Relaxed crystal structures

Ba4Ag2As2SeS (P-3m1), relaxed in r2SCAN+rVV10:
{"group": "P-3m1", "cell": {"a": 4.601, "c": 16.417}, "sites": [["Ba", "2d", "1/3", "2/3", 0.1175], ["Ba", "2d", "1/3", "2/3", 0.39], ["Ag", "2c", 0, 0, 0.2536], ["As", "2d", "2/3", "1/3", 0.2538], ["Se", "1a", 0, 0, 0], ["S", "1b", 0, 0, 0.5]]}

Ca4AgAsSe2 (I4/mmm), relaxed in r2SCAN+rVV10:
{"group": "I4/mmm", "cell": {"a": 5.946, "c": 12.072}, "sites": [["Ca", "4c", 0, 0.5, 0], ["Ca", "4e", 0, 0, 0.2663], ["Ag", "2a", 0, 0, 0], ["As", "2b", 0, 0, 0.5], ["Se", "4d", 0, 0.5, 0.25]]}

AgPt2Se3 (P-3m1), relaxed in r2SCAN+rVV10:
{"group": "P-3m1", "cell": {"a": 7.387, "c": 5.164}, "sites": [["Pt", "1a", 0, 0, 0], ["Pt", "3e", 0.5, 0, 0], ["Ag", "2d", "1/3", "2/3", 0.3508], ["Se", "6i", 0.8272, 0.1728, 0.2446]]}

AgPt2SeS2 (C2/m), relaxed in r2SCAN+rVV10:
{"group": "C2/m", "cell": {"a": 12.522, "b": 7.085, "c": 5.134, "beta": 90.29}, "sites": [["Pt", "2a", 0, 0, 0], ["Pt", "2b", 0, 0.5, 0], ["Pt", "4e", 0.25, 0.25, 0], ["Ag", "4i", 0.3387, 0, 0.3687], ["Se", "4i", 0.8291, 0, 0.2668], ["S", "8j", 0.0881, 0.2584, 0.2217]]}

Ag2Pt3TiSe6 (P-3m1), relaxed in r2SCAN+rVV10:
{"group": "P-3m1", "cell": {"a": 7.109, "c": 5.527}, "sites": [["Ti", "1a", 0, 0, 0], ["Pt", "3e", 0.5, 0, 0], ["Ag", "2d", "1/3", "2/3", 0.3479], ["Se", "6i", 0.8263, 0.1737, 0.2591]]}

CsAgPt3Se4 (P6/mmm), relaxed in r2SCAN+rVV10:
{"group": "P6/mmm", "cell": {"a": 6.165, "c": 7.147}, "sites": [["Ag", "1a", 0, 0, 0], ["Cs", "1b", 0, 0, 0.5], ["Pt", "3f", 0.5, 0, 0], ["Se", "4h", "1/3", "2/3", 0.2382]]}

AgPt2IrSe6 (P-31m), relaxed in r2SCAN+rVV10:
{"group": "P-31m", "cell": {"a": 6.493, "c": 6.038}, "sites": [["Ir", "1a", 0, 0, 0], ["Ag", "1b", 0, 0, 0.5], ["Pt", "2c", "1/3", "2/3", 0], ["Se", "6k", 0.336, 0, 0.2127]]}

Rb2AgBiSe4 (Fddd), relaxed in r2SCAN+rVV10:
{"group": "Fddd", "origin": 2, "cell": {"a": 6.156, "b": 14.625, "c": 22.102}, "sites": [["Rb", "16g", 0.125, 0.125, 0.4349], ["Ag", "8a", 0.125, 0.125, 0.125], ["Bi", "8b", 0.125, 0.125, 0.625], ["Se", "32h", 0.871, 0.2346, 0.1967]]}

Ag2Pt3HfSe6 (P-3m1), relaxed in r2SCAN+rVV10:
{"group": "P-3m1", "cell": {"a": 7.212, "c": 5.535}, "sites": [["Hf", "1a", 0, 0, 0], ["Pt", "3e", 0.5, 0, 0], ["Ag", "2d", "1/3", "2/3", 0.3417], ["Se", "6i", 0.8216, 0.1784, 0.2621]]}

Ag2Pt3HfSe6 (Cm), relaxed in r2SCAN:
{"group": "Cm", "cell": {"a": 12.495, "b": 7.282, "c": 5.606, "beta": 90.23}, "sites": [["Hf", "2a", 0.023, 0, 0.015], ["Pt", "2a", 0.5, 0, 0.0183], ["Pt", "4b", 0.2463, 0.2462, 0.0114], ["Ag", "2a", 0.3366, 0, 0.3562], ["Ag", "2a", 0.6691, 0, 0.6719], ["Se", "2a", 0.8259, 0, 0.2465], ["Se", "2a", 0.1837, 0, 0.7341], ["Se", "4b", 0.0891, 0.2718, 0.2821], ["Se", "4b", 0.9115, 0.2627, 0.7695]]}
